Relaxed structures: amorphous SiO2/HfO2 with an oxide layer of 50% Ga and 50% Ra

Each slab has the added oxide between SiO2 below and HfO2 above. Learned potentials melted, quenched and relaxed it. DFT then relaxed only its middle, for up to 12 steps.

A slab (Ga4Hf24O106Ra4Si24), relaxed in r2SCAN:
162
Lattice="10.5 0 0 0 10.5 0 0 0 29" pbc="T T F"
O 4.816 9.271 5.043
O 5.303 1.534 5.169
O 2.946 6.941 5.266
O 7.318 10.379 5.254
O 1.127 8.597 5.357
O 5.71 4.229 5.47
Si 5.718 0.02 5.616
O 1.994 0.681 5.686
O 0.053 6.23 5.833
O 5.503 6.865 5.75
Si 4.252 7.87 5.758
O 3.381 3.003 6.017
O 7.854 5.862 5.968
Si 1.434 7.113 5.952
O 9.991 10.393 5.96
O 0.699 2.908 6.126
Si 5.011 2.874 6.051
O 8.59 2.023 6.243
Si 1.025 9.971 6.185
Si 8.499 0.38 6.266
Si 6.28 5.552 6.257
Si 2.096 2.129 6.442
Si 9.253 5.872 6.801
Si 9.8 2.844 6.973
O 5.594 0.103 7.239
O 3.852 8.416 7.225
O 9.397 4.352 7.339
O 5.571 2.79 7.595
O 1.685 7.072 7.571
O 1.512 9.627 7.715
O 8.112 10.235 7.709
O 6.005 5.307 7.858
O 2.183 1.842 8.046
O 9.069 6.907 8.064
Si 2.499 8.381 8.107
O 10.091 1.973 8.31
Si 6.66 10.375 8.421
Si 5.738 3.947 8.734
O 6.396 8.906 9.018
Si 0.97 1.812 9.095
O 6.809 0.883 9.646
O 4.369 4.172 9.61
Si 9.314 7.18 9.66
O 2.806 8.249 9.678
O 6.932 3.601 9.757
O 10.094 8.598 9.935
O 0.993 0.44 9.95
O 1.112 2.967 10.21
O 10.269 5.993 10.222
O 7.854 7.266 10.429
Si 6.592 8.311 10.502
Si 10.467 9.931 10.764
O 2.339 5.439 10.889
O 5.131 7.799 10.911
O 9.115 0.277 10.999
O 9.16 3.152 11.005
Si 3.634 4.46 11.038
Si 3.701 8.613 11.03
O 3.723 10.246 11.004
Si 7.508 0.475 11.07
Si 7.576 3.254 11.205
Si 0.843 5.82 11.454
O 6.939 9.542 11.542
Si 0.159 3.072 11.57
O 3.314 3 11.77
Hf 2.429 0.971 11.911
O 7.15 1.821 11.895
O 4.655 5.212 12.059
O 0.942 9.793 12.063
O 7.165 4.412 12.228
O 0.438 4.479 12.325
O 0.575 7.014 12.449
O 0.646 1.899 12.517
O 3.138 8.135 12.45
Si 5.846 4.816 13.093
Ga 1.508 8.359 13.206
O 3.349 1.049 13.586
Ga 3.654 2.878 13.722
O 5.28 3.609 14.007
O 6.382 6.01 14.047
Ga 8.176 6.016 14.366
O 8.97 4.455 14.632
O 2.296 3.517 14.656
O 8.869 7.525 14.943
O 1.223 8.748 14.93
Hf 0.457 4.176 15.04
O 1.065 5.949 15.333
Ga 0.101 7.478 15.672
Ra 3.344 0.459 16.25
Ra 3.789 5.601 16.234
O 4.604 2.671 16.836
O 0.175 3.506 16.822
Ra 7.456 3.102 17.087
O 4.963 7.733 17.134
O 10.184 7.42 17.437
Ra 7.593 8.583 17.399
O 2.378 1.854 18.341
O 5.614 4.773 18.289
O 5.404 10.066 18.314
O 2.399 9.674 18.429
O 9.803 9.896 18.396
O 2.531 4.418 18.538
O 2.423 7.167 18.473
Hf 0.77 3.039 18.736
Hf 4.293 3.08 18.737
Hf 4.105 8.441 18.716
O 9.349 2.209 18.807
Hf 0.733 8.458 18.798
O 6.206 2.215 19.113
O 7.716 6.805 19.436
Hf 5.798 0.539 20.013
Hf 2.423 0.56 20.03
Hf 9.535 0.576 19.958
Hf 6.038 5.643 19.986
Hf 2.533 5.8 19.968
O 4.43 6.935 20.022
O 0.48 4.481 20.229
Hf 9.333 5.826 20.171
O 0.479 7.005 20.18
O 0.786 1.723 20.327
O 4.052 1.704 20.267
O 7.676 10.201 20.375
O 4.196 4.473 20.523
O 0.702 9.693 20.524
O 4.111 9.66 20.528
O 7.748 4.519 20.551
O 2.414 0.412 22.151
O 5.91 0.408 22.152
O 9.415 0.407 22.157
O 2.416 5.662 22.159
O 5.912 5.658 22.162
O 9.411 5.657 22.161
O 9.411 8.382 22.348
O 2.409 3.135 22.354
O 5.91 3.134 22.353
O 9.415 3.131 22.352
O 2.41 8.386 22.356
O 5.913 8.38 22.352
Hf 0.662 4.246 22.646
Hf 4.16 4.248 22.646
Hf 7.664 4.247 22.644
Hf 0.66 9.498 22.638
Hf 4.163 9.495 22.639
Hf 7.661 9.497 22.638
Hf 2.411 1.659 23.738
Hf 5.91 1.66 23.736
Hf 9.412 1.661 23.739
Hf 2.411 6.911 23.743
Hf 5.913 6.909 23.743
Hf 9.412 6.914 23.741
O 0.669 0.365 24.111
O 4.163 0.365 24.111
O 7.655 0.369 24.108
O 0.668 5.618 24.115
O 4.162 5.615 24.121
O 7.663 5.617 24.117
O 0.66 2.805 24.171
O 4.157 2.806 24.167
O 7.663 2.808 24.164
O 0.657 8.059 24.165
O 4.163 8.055 24.165
O 7.662 8.059 24.165

A slab (Ga4Hf24O106Ra4Si24), relaxed in r2SCAN:
162
Lattice="10.5 0 0 0 10.5 0 0 0 29" pbc="T T F"
O 3.835 1.949 5.116
O 5.42 7.312 5.115
O 4.566 9.791 5.198
O 7.179 9.641 5.276
O 4.214 4.76 5.363
O 2.009 0.063 5.55
O 0.617 8.298 5.606
O 9.753 10.49 5.608
O 0.619 5.64 5.742
O 2.869 7.014 5.654
Si 5.799 8.831 5.681
Si 3.579 0.453 5.759
Si 4.319 6.324 5.858
O 7.817 1.751 5.965
Si 3.627 3.347 5.962
Si 8.202 0.136 6.088
O 2.006 3.444 6.14
Si 0.658 9.84 6.104
O 9.778 3.491 6.25
Si 1.352 7.005 6.202
Si 0.667 4.243 6.572
Si 8.435 2.931 6.95
O 3.978 0.544 7.337
O 5.976 8.555 7.274
O 4.425 3.103 7.358
O 7.401 4.099 7.473
O 4.625 6.351 7.461
O 0.725 9.852 7.713
O 8.092 10.269 7.683
O 1.272 7.04 7.836
Si 4.677 1.736 8.196
O 0.771 4.534 8.171
O 8.822 2.155 8.317
Si 5.634 7.336 8.287
O 6.238 1.427 8.52
Si 7.788 0.97 8.731
O 6.863 6.361 8.737
Si 7.114 4.776 8.942
Si 1.179 5.929 9.002
Si 1.137 9.309 9.164
O 3.8 1.763 9.54
O 5.762 4.17 9.621
O 4.82 7.722 9.585
O 2.444 8.703 9.646
O 2.577 6.063 9.802
O 0.006 6.551 9.927
O 8.281 4.486 10.05
O 0.06 9.836 10.231
O 7.854 0.563 10.273
Si 3.705 7.016 10.534
Si 3.725 1.749 11.148
Si 5.31 4.391 11.171
O 4.457 5.737 11.35
O 6.215 9.234 11.518
Si 10.384 6.567 11.559
O 4.25 0.331 11.72
O 2.214 1.818 11.684
O 4.534 3.069 11.669
Si 8.23 4.734 11.688
Si 7.372 10.351 11.672
O 3.672 8.068 11.791
Si 10.281 9.555 11.842
O 8.816 6.257 11.919
O 6.65 4.611 12.09
O 0.891 5.45 12.071
O 8.709 9.564 12.109
O 0.27 8.044 12.152
Si 4.691 9.299 12.156
O 9.112 3.783 12.638
O 0.476 0.138 12.766
O 7.007 0.848 12.805
Si 1.618 1.328 13.116
Ga 0.305 4.257 13.31
O 0.868 2.588 13.744
O 4.823 9.287 13.754
O 2.654 0.723 14.141
Hf 5.174 0.735 14.409
Ra 8.697 1.8 14.671
O 4.518 2.558 14.693
O 0.808 5.285 14.72
Ra 3.624 5.307 14.708
O 6.7 0.349 15.444
Ra 6.879 8.234 15.59
Ra 1.627 9.266 15.775
Ga 10.103 5.461 16.029
Ga 3.399 2.09 16.139
O 9.444 7.122 16.238
O 4.133 0.371 16.305
O 9.203 3.858 16.256
O 10.133 0.399 16.387
O 4.674 6.942 16.385
O 3.28 3.758 16.754
O 2.543 1.58 17.94
O 10.487 5.45 17.983
O 2.516 6.027 17.965
O 8.098 8.926 18.007
O 5.394 9.078 18.023
Hf 9.415 0.047 18.113
O 8.276 1.891 18.114
O 7.943 5.582 18.137
O 0.173 8.834 18.086
O 2.876 8.979 18.145
Hf 9.082 3.82 18.232
Hf 4.173 7.215 18.232
Hf 9.394 7.249 18.33
Hf 4.159 0.166 18.41
Ga 4.026 3.712 18.435
O 5.184 2.264 18.581
O 5.079 5.157 18.729
O 0.243 3.415 19.363
Hf 1.483 5.516 19.498
O 0.322 0.349 19.568
Hf 1.555 1.907 19.635
Hf 1.531 8.88 19.633
Hf 6.735 9.007 19.583
Hf 6.875 1.793 19.652
Hf 6.746 5.664 19.695
O 5.601 7.322 19.788
O 5.617 0.203 19.894
O 0.306 7.139 19.879
O 2.856 3.713 19.959
O 7.748 3.719 19.998
O 2.865 0.188 20.123
O 8.121 0.164 20.074
O 2.834 7.232 20.137
O 8.117 7.274 20.088
O 1.707 1.961 21.748
O 6.953 1.977 21.746
O 1.711 5.464 21.749
O 6.956 5.467 21.747
O 1.704 8.97 21.742
O 6.954 8.965 21.739
O 4.231 1.971 21.946
O 9.481 1.971 21.941
O 4.234 5.468 21.942
O 9.486 5.465 21.936
O 4.231 8.97 21.934
O 9.478 8.966 21.946
Hf 3.116 0.219 22.228
Hf 8.369 0.219 22.228
Hf 3.118 3.719 22.234
Hf 8.365 3.719 22.231
Hf 3.119 7.219 22.226
Hf 8.367 7.214 22.228
Hf 0.452 1.966 23.33
Hf 5.702 1.97 23.332
Hf 0.451 5.465 23.329
Hf 5.704 5.47 23.332
Hf 0.454 8.966 23.327
Hf 5.702 8.969 23.323
O 1.745 0.214 23.702
O 6.995 0.22 23.695
O 1.745 3.715 23.704
O 6.996 3.722 23.706
O 1.746 7.221 23.696
O 6.996 7.219 23.699
O 4.555 0.217 23.753
O 9.806 0.22 23.755
O 4.555 3.722 23.763
O 9.804 3.719 23.758
O 4.555 7.223 23.753
O 9.805 7.212 23.755

A slab (Ga4Hf24O106Ra4Si24), relaxed in r2SCAN:
162
Lattice="10.5 0 0 0 10.5 0 0 0 29" pbc="T T F"
O 3.696 0.195 5.105
O 1.957 2.213 5.143
O 0.95 10.071 5.192
O 6.264 9.827 5.305
O 7.103 7.134 5.478
O 8.821 9.131 5.488
Si 2.177 0.62 5.565
O 6.562 4.452 5.573
O 9.173 5.46 5.569
O 1.336 4.87 5.659
O 0.394 7.495 5.82
O 3.919 3.954 5.918
Si 7.304 8.705 5.933
Si 5.102 0.3 5.961
Si 2.313 3.588 6.009
Si 7.601 5.665 6.015
Si 10.387 9.056 5.976
O 5.554 1.892 6.081
Si 0.138 5.901 6.17
Si 5.445 3.518 6.375
O 2.238 0.575 7.173
O 4.855 10.169 7.446
O 6.982 8.707 7.547
O 10.259 9.547 7.519
O 2.057 3.175 7.556
O 7.612 5.646 7.638
O 0.058 5.784 7.784
O 5.776 3.847 7.965
Si 1.889 1.726 8.241
Si 5.565 8.991 8.311
O 4.657 7.613 8.351
O 0.335 1.472 8.637
Si 6.919 4.729 8.769
Si 10.296 10.442 8.847
O 2.822 5.649 9.024
Si 1.147 5.953 9.047
O 8.712 0.111 9.223
Si 4.333 6.396 9.401
O 1.216 7.511 9.417
O 5.747 5.566 9.582
O 2.713 1.64 9.658
O 8.105 4.167 9.733
O 6.04 9.713 9.678
O 0.616 9.838 10.113
O 0.163 5.208 10.171
Si 7.593 9.971 10.242
O 8.092 8.388 10.338
Si 9.196 4.848 10.742
Si 1 8.401 10.743
O 4.253 7.125 10.811
Si 2.407 2.063 11.21
O 1.026 2.933 11.229
O 8.36 6.043 11.488
O 7.505 0.261 11.588
Si 8.703 7.643 11.589
O 10.313 7.716 11.597
O 2.247 8.437 11.757
O 3.591 2.908 11.876
O 9.367 3.939 12.134
O 1.977 0.784 12.206
Si 3.585 7.537 12.199
Si 0.312 3.278 12.626
O 5.696 4.672 12.942
O 3.054 6.184 12.933
Ra 5.499 0.843 13.001
O 8.167 8.212 12.991
O 4.422 8.439 13.209
Si 0.867 0.573 13.399
O 10.428 1.922 13.448
O 10.336 9.818 13.353
Hf 3.851 4.353 13.463
O 1.32 4.142 13.563
Hf 7.535 4.498 13.629
Si 9.117 8.961 14.104
O 7.212 2.764 14.24
O 3.753 2.655 14.58
O 1.634 0.374 14.8
O 7.415 6.001 14.94
O 9.875 7.752 14.89
Ra 2.095 8.049 14.926
O 9.442 4.468 15.033
O 8.146 9.815 15.031
Ga 0.758 4.299 15.331
O 4.056 5.217 15.392
Ra 5.922 8.146 15.462
O 4.379 10.443 15.577
Ga 9.101 6.228 15.677
Hf 3.105 1.306 15.808
Ra 8.671 1.667 16
O 0.916 5.894 16.194
O 1.221 2.893 16.386
Si 4.468 4.933 16.921
O 5.157 3.479 17.328
O 5.474 6.133 17.457
O 9.208 6.68 17.479
O 2.337 7.822 17.616
O 2.587 1.113 17.804
O 3.134 5.209 17.899
Hf 0.759 6.536 18.066
O 10.227 1.09 18.244
O 6.842 1.051 18.289
Hf 1.052 2.6 18.353
O 7.484 4.582 18.521
O 6.796 8.23 18.696
O 0.145 4.471 18.817
Ga 8.659 7.96 18.838
O 10.444 8.395 18.801
Hf 6.328 2.932 18.951
Hf 6.372 6.181 19.243
Hf 3.131 8.157 19.339
O 4.51 9.692 19.309
O 2.771 3.055 19.415
Hf 6.508 10.194 19.622
Hf 3.205 0.845 19.66
Ga 8.98 4.489 19.686
Hf 10.459 10.285 19.71
Hf 3.303 4.862 19.847
O 5.229 4.442 19.863
O 1.931 9.627 19.851
O 8.482 9.723 19.89
O 1.831 6.589 19.952
O 8.278 2.802 20.122
O 8.378 6.498 20.087
O 4.642 6.919 20.135
O 1.236 1.458 20.226
O 5.086 1.601 20.156
O 3.147 0.332 21.808
O 6.651 0.333 21.808
O 10.15 0.332 21.809
O 3.154 5.583 21.808
O 6.656 5.582 21.804
O 10.152 5.582 21.807
O 3.155 2.86 22.008
O 6.657 2.861 22.005
O 10.155 2.86 22.006
O 3.154 8.111 22.002
O 6.653 8.11 21.999
O 10.154 8.11 22.002
Hf 1.403 1.748 22.294
Hf 8.404 1.748 22.294
Hf 4.907 1.75 22.292
Hf 1.404 6.999 22.289
Hf 4.903 6.999 22.288
Hf 8.404 6.998 22.287
Hf 3.155 4.334 23.394
Hf 6.657 4.338 23.392
Hf 10.154 4.334 23.394
Hf 3.153 9.586 23.392
Hf 6.652 9.583 23.391
Hf 10.152 9.585 23.392
O 1.401 0.38 23.766
O 4.901 0.381 23.764
O 8.402 0.381 23.769
O 1.404 3.188 23.822
O 4.908 3.19 23.819
O 8.405 3.191 23.819
O 1.405 5.63 23.762
O 4.907 5.631 23.761
O 8.404 5.633 23.765
O 1.403 8.439 23.814
O 4.904 8.439 23.815
O 8.401 8.44 23.811

A slab (Ga4Hf24O106Ra4Si24), relaxed in r2SCAN:
162
Lattice="10.5 0 0 0 10.5 0 0 0 29" pbc="T T F"
O 8.274 3.358 5.039
O 6.327 1.685 5.12
O 5.627 4.313 5.354
O 10.084 5.055 5.448
O 4.597 10.316 5.48
O 1.891 0.118 5.579
Si 6.782 3.162 5.61
O 0.167 2.249 5.753
Si 9.652 3.538 5.895
O 1.067 7.062 5.901
O 9.02 7.674 5.92
O 9.786 10.264 5.88
Si 5.993 0.391 6.048
O 7.184 9.766 5.982
O 3.271 8.268 6.12
O 3.303 5.57 6.195
Si 3.222 9.884 6.2
Si 0.534 0.724 6.282
Si 10.114 6.482 6.258
Si 8.67 9.215 6.411
Si 4.653 4.762 6.62
Si 2.508 6.942 6.612
O 6.888 3.154 7.239
O 4.352 3.371 7.456
O 9.363 3.619 7.478
O 5.704 0.952 7.572
O 5.41 5.811 7.586
O 3.261 10.345 7.752
O 0.81 0.624 7.912
O 9.987 6.098 7.85
Si 5.638 2.513 8.045
O 8.748 9.251 8.032
O 2.224 7.022 8.205
Si 9.175 4.836 8.517
O 6.569 7.898 8.53
Si 2.168 0.381 8.802
O 7.698 5.417 8.781
Si 6.348 6.304 8.785
Si 7.652 8.963 9.21
O 5.694 2.268 9.623
O 2.341 1.656 9.72
Si 2.21 7.679 9.684
O 1.685 9.409 9.703
O 6.942 10.342 9.7
O 10.016 4.609 9.86
O 5.768 5.992 10.272
O 4.417 10.441 10.3
Si 5.818 0.783 10.372
O 3.62 7.921 10.416
O 1.337 6.573 10.505
O 8.426 8.311 10.466
Si 0.633 5.144 10.896
O 1.665 3.884 11.045
Si 2.093 2.336 11.199
Si 4.117 9.2 11.359
O 8.843 0.097 11.62
Ga 1.253 9.915 11.621
O 0.954 1.29 11.85
Si 6.2 5.452 11.753
O 5.997 1.344 11.905
O 3.533 2.3 11.871
O 7.815 5.35 11.905
Si 8.939 8.999 11.886
O 9.06 3.088 11.959
O 5.557 3.984 11.979
O 0.038 8.741 12.141
O 5.466 9.005 12.144
O 10.415 5.339 12.34
O 2.877 9.615 12.321
Si 5.02 2.549 12.435
Ga 9.466 1.471 12.544
Si 8.997 4.533 12.643
O 5.705 6.373 12.964
O 8.112 8.42 13.114
Ga 6.35 8.065 13.44
O 4.958 2.453 14.052
O 9.23 1.33 14.336
O 8.886 4.452 14.265
O 2.267 2.356 14.447
Si 3.635 2.886 15.039
O 6.058 8.259 15.201
Ga 8.997 2.891 15.311
O 3.671 4.469 15.317
Ra 1.142 5.377 15.406
Ra 6.07 5.479 15.547
Ra 1.109 0.336 15.556
Ra 6.27 0.36 15.634
O 0.381 7.913 16.13
O 7.382 2.917 16.18
O 4.073 2.075 16.422
O 10.459 2.844 16.381
O 2.16 6.763 17.916
O 1.82 1.579 17.992
O 5.47 6.834 18.013
O 8.748 6.894 17.956
Hf 0.176 8.034 17.98
O 2.014 9.336 18.032
O 5.374 9.334 18.042
O 8.941 9.397 18.013
O 1.942 4.086 18.084
O 5.398 4.075 18.056
O 9.005 4.254 18.115
Hf 3.575 2.827 18.248
Hf 7.276 3.054 18.175
Hf 0.143 2.828 18.414
Hf 3.682 7.99 18.444
Hf 7.182 8.056 18.445
O 6.145 1.452 18.506
O 8.787 1.713 18.5
Hf 1.928 0.203 19.54
Hf 5.342 0.091 19.613
Hf 9.129 0.089 19.62
O 3.712 1.336 19.62
Hf 5.429 5.431 19.602
Hf 1.959 5.484 19.564
Hf 8.966 5.575 19.589
O 0.227 6.607 19.57
O 0.26 1.34 19.895
O 3.722 6.637 19.917
O 7.162 6.721 19.927
O 3.712 4.098 20.029
O 7.178 4.125 20.031
O 0.229 9.332 20.005
O 7.212 9.531 20.01
O 0.213 4.133 20.075
O 3.668 9.307 20.058
O 1.955 0.017 21.718
O 5.456 0.02 21.72
O 8.947 0.021 21.719
O 1.955 5.268 21.723
O 5.457 5.272 21.724
O 8.948 5.272 21.725
O 1.958 2.741 21.913
O 5.46 2.744 21.919
O 8.958 2.745 21.917
O 1.958 7.991 21.916
O 5.458 7.993 21.92
O 8.957 7.994 21.917
Hf 0.208 3.857 22.205
Hf 3.708 3.857 22.205
Hf 7.208 3.862 22.208
Hf 0.208 9.105 22.201
Hf 3.71 9.106 22.202
Hf 7.207 9.111 22.205
Hf 1.958 1.269 23.301
Hf 5.459 1.271 23.305
Hf 8.957 1.272 23.303
Hf 1.958 6.52 23.305
Hf 5.459 6.521 23.309
Hf 8.956 6.522 23.308
O 0.209 2.417 23.73
O 3.707 2.416 23.731
O 7.209 2.418 23.731
O 0.207 5.226 23.676
O 3.708 5.226 23.678
O 7.206 5.228 23.686
O 0.209 7.668 23.731
O 3.707 7.668 23.733
O 7.209 7.67 23.733
O 0.205 10.476 23.671
O 3.707 10.475 23.673
O 7.206 10.477 23.681

A slab (Ga4Hf24O106Ra4Si24), relaxed in r2SCAN:
162
Lattice="10.5 0 0 0 10.5 0 0 0 30" pbc="T T F"
O 10.432 10.447 5.342
O 2.629 0.649 5.443
O 0.204 5.222 5.44
O 7.85 9.579 5.465
O 0.784 2.546 5.62
O 2.8 4.302 5.56
O 8.093 5.905 5.631
O 5.471 4.987 5.672
O 6.049 7.687 5.824
O 9.876 7.841 5.794
O 5.212 10.276 5.839
Si 1.084 0.961 5.924
Si 1.238 4.073 6.021
Si 9.383 9.387 6.035
Si 6.55 6.152 6.138
Si 9.622 6.257 6.141
O 4.524 2.376 6.155
Si 6.425 9.243 6.223
Si 4.026 0.804 6.311
Si 4.257 4.004 6.255
O 1.032 0.646 7.511
O 1.184 4.244 7.633
O 9.28 9.691 7.64
O 6.723 6.075 7.733
O 3.598 0.367 7.845
O 4.113 4.438 7.812
O 9.85 6.064 7.759
O 6.734 9.429 7.825
Si 2.177 0.593 8.634
Si 8.024 10.09 8.589
O 7.815 1.216 8.679
Si 0.467 5.274 8.653
O 5.628 2.714 8.959
Si 4.721 4.039 9.239
Si 6.421 6.466 9.245
O 1.524 6.296 9.327
O 1.948 1.966 9.455
O 5.327 7.65 9.574
O 2.059 9.906 9.712
Si 6.938 2.031 9.759
O 5.713 5.135 9.897
O 7.812 6.842 9.868
O 10.233 4.634 9.964
O 8.303 9.599 10.09
O 3.439 3.886 10.224
O 8.084 2.857 10.611
Si 2.669 2.566 10.763
Si 1.905 6.58 10.863
O 6.282 1.164 10.974
O 3.481 6.433 11.034
Si 4.646 7.586 11.043
Ga 8.308 8.083 11.042
O 3.787 1.48 11.187
Si 2.337 9.41 11.22
O 1.444 8.043 11.323
O 3.912 8.979 11.41
Si 10.11 5.101 11.512
Si 5.166 1.847 11.945
O 9.189 6.371 11.876
Si 8.818 2.484 12.03
O 1.157 5.577 11.955
O 1.741 2.797 12.053
O 5.658 6.957 12.133
O 5.291 3.445 12.168
O 9.857 1.283 12.258
O 9.632 3.867 12.435
O 1.873 10.325 12.43
Ga 5.111 5.226 12.649
O 8.073 8.429 12.809
O 7.7 2.327 13.201
Hf 1.154 1.392 13.346
O 5.195 1.059 13.358
O 6.742 5.184 13.694
O 3.671 5.558 13.75
Hf 8.176 6.657 13.72
Ga 6.951 3.47 14.383
O 9.821 5.734 14.405
Hf 1.834 5.897 14.359
Ra 7.648 0.017 14.468
O 2.904 1.608 14.601
O 1.252 7.817 14.573
Si 4.524 1.575 14.8
O 10.453 2.195 14.876
Ga 9.831 3.955 15.046
O 5.285 3.03 15.077
O 0.559 10.256 15.088
O 1.165 4.344 15.399
O 6.916 7.371 15.364
O 9.201 8.19 15.412
Si 0.278 8.715 15.476
O 8.149 3.768 15.748
O 5.121 0.491 15.822
Ra 3.476 9.082 16.073
O 2.639 6.147 16.199
Ra 5.232 5.377 16.399
Si 7.987 7.766 16.5
Hf 0.441 1.296 16.698
O 9.083 0.641 16.868
O 0.536 8.598 17.079
O 2.267 0.598 17.427
Hf 1.703 4.744 17.358
O 7.59 9.002 17.476
O 0.478 3.119 17.56
O 8.182 6.563 17.581
O 3.407 4.12 18.13
O 2.75 7.846 18.39
Hf 8.823 10.342 18.639
O 0.62 5.835 18.661
O 5.548 7.218 18.761
O 0.165 0.617 18.933
Hf 0.772 7.795 18.855
Hf 2.188 0.456 19.342
Hf 7.485 7.477 19.295
O 7.671 1.259 19.387
Ra 9.04 3.754 19.363
O 9.392 8.447 19.402
O 4.175 10.085 19.492
O 5.289 2.56 19.665
Hf 5.786 0.717 19.904
Hf 4.003 7.685 19.867
Hf 3.868 3.875 20.05
O 2.458 2.316 20.175
O 6.988 9.378 20.189
O 3.306 5.834 20.256
O 1.669 9.166 20.252
O 7.612 5.905 20.457
O 5.395 7.728 21.61
O 0.404 4.06 21.817
O 5.407 4.347 21.75
O 0.421 0.518 21.947
O 0.383 7.372 21.906
O 2.838 7.534 21.936
O 5.649 0.569 21.993
O 2.915 4.072 21.995
O 2.855 0.416 22.081
Hf 2.015 2.28 22.223
Hf 1.808 5.735 22.241
Hf 6.841 9.229 22.229
O 8.11 3.773 22.285
Hf 1.726 9.231 22.305
Hf 7.051 5.599 22.412
O 8.086 7.625 22.456
O 8.161 0.141 22.881
Hf 4.325 7.507 23.35
Hf 6.962 2.078 23.371
Hf 9.689 3.958 23.469
Hf 4.444 4.208 23.504
Hf 9.747 7.3 23.506
Hf 4.377 0.321 23.602
Hf 9.922 0.621 23.602
O 0.685 2.284 23.748
O 3.601 2.285 23.673
O 0.495 5.711 23.811
O 3.181 5.825 23.839
O 5.673 6.037 23.786
O 5.62 9.044 23.798
O 8.555 5.651 23.929
O 3.07 9.168 23.912
O 0.093 9.195 23.954
O 8.772 2.231 24.311
O 6.133 3.564 24.29
O 5.902 1.011 24.61

A slab (Ga4Hf24O106Ra4Si24), relaxed in r2SCAN:
162
Lattice="10.5 0 0 0 10.5 0 0 0 30" pbc="T T F"
O 8.019 7.15 5.478
O 6.321 9.27 5.583
O 5.318 6.712 5.729
O 8.17 0.663 5.933
O 4.869 4.063 5.87
O 5.598 1.404 6.105
O 0.346 6.641 6.125
Si 6.573 7.713 6.056
O 3.066 2.214 6.283
Si 6.651 0.181 6.37
O 2.818 5.676 6.376
O 0.367 1.914 6.521
Si 4.449 5.534 6.47
Si 9.285 6.987 6.516
Si 4.62 2.615 6.603
O 8.524 3.012 6.702
Si 9.27 1.555 6.798
O 1.88 10.378 6.848
Si 1.857 1.486 7.08
Si 1.638 6.504 7.127
O 9.398 8.479 7.169
O 8.886 5.684 7.399
O 2.342 7.92 7.447
O 6.735 7.722 7.676
Si 8.494 4.187 7.815
O 6.513 10.289 7.968
O 9.37 0.597 8.121
O 4.791 5.529 8.066
Si 1.972 9.331 8.081
O 4.869 2.918 8.204
Si 9.541 9.507 8.425
O 7.057 4.287 8.515
O 1.124 5.967 8.593
O 2.27 1.735 8.668
O 9.59 3.572 8.843
Si 6.81 8.898 8.785
Si 5.484 4.293 8.86
O 0.569 9.319 8.918
O 3.149 9.835 9.073
O 8.331 8.998 9.373
Si 3.035 0.763 9.806
O 5.857 8.912 10.081
Si 1.326 6.154 10.196
Si 9.785 3.857 10.444
O 5.038 4.276 10.4
O 4.482 0.728 10.581
O 2.812 5.647 10.612
O 0.281 5.094 10.836
O 1.083 7.585 10.822
O 1.891 0.615 11.005
O 0.08 2.548 10.972
O 2.713 3.039 11.066
O 8.423 4.228 11.21
Si 3.628 4.394 11.186
Si 5.216 9.871 11.231
O 9.745 9.928 11.525
Si 1.47 2.103 11.613
Ga 0.817 9.157 11.678
O 4.165 8.899 12.003
O 8.072 1.971 12.117
O 6.312 10.41 12.343
Ga 8.491 0.289 12.445
Si 8.006 3.491 12.653
O 3.917 4.653 12.758
O 6.469 4.017 13.014
O 1.398 2.055 13.193
O 1.797 8.95 13.182
Si 3.394 8.942 13.454
O 4.438 2.312 13.721
Si 5.017 3.854 13.7
O 9.003 4.008 13.803
Ga 5.548 0.792 13.911
Ra 0.941 5.076 13.984
O 3.838 10.424 14.027
O 8.771 10.373 14.214
O 3.825 7.806 14.523
O 7.013 1.917 14.573
Hf 2.55 1.481 14.771
Si 7.737 0.615 15.196
O 4.944 4.447 15.197
O 6.326 10.229 15.399
O 2.178 3.271 15.567
O 1.692 0.115 15.891
Ra 7.617 4.468 16.159
O 0.361 6.505 16.165
Hf 4.251 7.332 16.445
O 3.82 1.515 16.467
O 8.228 0.687 16.709
O 2.902 5.675 16.672
O 6.138 6.824 16.734
Hf 3.762 3.664 16.788
Ra 10.035 9.179 16.959
O 4.644 9.185 17.144
Si 1.58 6.555 17.195
O 2.286 8.067 17.238
Hf 2.976 10.379 17.432
O 5.677 3.277 17.526
Hf 6.341 10.445 17.544
O 7.376 8.955 18.18
O 1.477 0.226 18.685
O 7.824 5.849 18.743
O 1.12 6.058 18.678
O 4.463 6.691 18.673
Hf 6.456 7.263 18.69
O 4.557 0.603 18.831
O 7.082 1.363 18.833
O 3.444 3.363 18.775
Hf 5.239 2.545 19.265
O 10.416 8.587 19.79
O 9.043 3.355 20.101
O 5.235 8.735 20.158
Ra 1.248 3.336 20.32
Hf 0.844 6.966 20.414
Hf 7.955 1.738 20.539
O 6.548 3.427 20.498
Hf 7.905 4.976 20.522
Hf 1.024 10.071 20.507
Hf 4.147 7.111 20.571
O 2.408 8.42 20.59
Ga 4.516 10.337 20.699
O 6.134 6.249 20.877
O 9.781 0.792 20.968
O 2.789 0.65 21.059
O 6.013 0.936 21.1
O 2.555 5.918 21.078
O 9.685 5.975 21.066
O 0.899 4.639 22.708
O 4.394 4.641 22.711
O 7.904 4.643 22.71
O 0.894 9.891 22.703
O 4.404 9.892 22.704
O 7.899 9.893 22.703
O 0.903 1.919 22.891
O 4.397 1.92 22.897
O 7.9 1.919 22.897
O 0.9 7.165 22.901
O 4.399 7.167 22.899
O 7.897 7.168 22.899
Hf 2.649 0.801 23.182
Hf 6.149 0.802 23.185
Hf 9.651 0.8 23.184
Hf 2.649 6.048 23.194
Hf 9.648 6.049 23.193
Hf 6.148 6.051 23.191
Hf 0.901 3.383 24.289
Hf 4.398 3.384 24.292
Hf 7.902 3.384 24.29
Hf 0.899 8.635 24.288
Hf 4.4 8.636 24.288
Hf 7.899 8.639 24.288
O 2.649 2.231 24.717
O 6.149 2.237 24.713
O 9.653 2.235 24.71
O 2.645 4.675 24.667
O 6.149 4.678 24.661
O 9.653 4.677 24.668
O 2.651 7.485 24.719
O 6.147 7.488 24.717
O 9.647 7.487 24.716
O 2.647 9.925 24.65
O 6.151 9.931 24.66
O 9.648 9.929 24.659
